Relaxed surfaces of RuMnFe2 (P4/mmm)

Miller indices refer to the conventional cell with roughly a = 3.8 Å, c = 3.7 Å. A slab's termination, or an adsorbate's site, needn't be the most stable one. Unless it was free, the lattice is the bulk crystal's, which may come from another functional.

A (111) slab (10 Fe, 5 Mn and 5 Ru atoms, net moment 11.1 μB), relaxed in r2SCAN:
20
Lattice="5.192 0 0 2.596 4.5807 0 0 0 22.9754" pbc="T T F"
Mn 2.596 3.067 7.061
Fe 1.284 0.774 7.283
Fe 3.908 0.774 7.283
Ru 5.192 3.111 7.322
Ru 2.596 1.64 9.314
Fe 3.883 3.927 9.347
Fe 6.501 3.927 9.347
Mn 5.192 1.648 9.379
Mn 2.596 0.167 11.488
Ru 5.192 0.167 11.488
Fe 3.894 2.457 11.488
Fe 6.49 2.457 11.488
Fe 1.287 0.988 13.628
Fe 3.905 0.988 13.628
Mn 2.596 3.267 13.597
Ru 5.192 3.275 13.662
Ru 2.596 1.804 15.654
Fe 3.88 4.141 15.693
Fe 6.504 4.141 15.693
Mn 5.192 1.848 15.915

A (001) slab (6 Fe, 3 Mn and 3 Ru atoms, net moment 7.3 μB), relaxed in r2SCAN with the first 4 atoms held:
12
Lattice="3.6713 0 0 0 3.6713 0 0 0 23.8552" pbc="T T F"
Ru 0 0 10.984
Mn 1.836 1.836 10.984
Fe 1.836 0 12.871
Fe 0 1.836 12.871
Mn 1.836 1.836 7.05
Ru 0 0 7.336
Fe 1.836 0 9.085
Fe 0 1.836 9.085
Mn 1.836 1.836 14.719
Ru 0 0 14.824
Fe 1.836 0 16.642
Fe 0 1.836 16.642
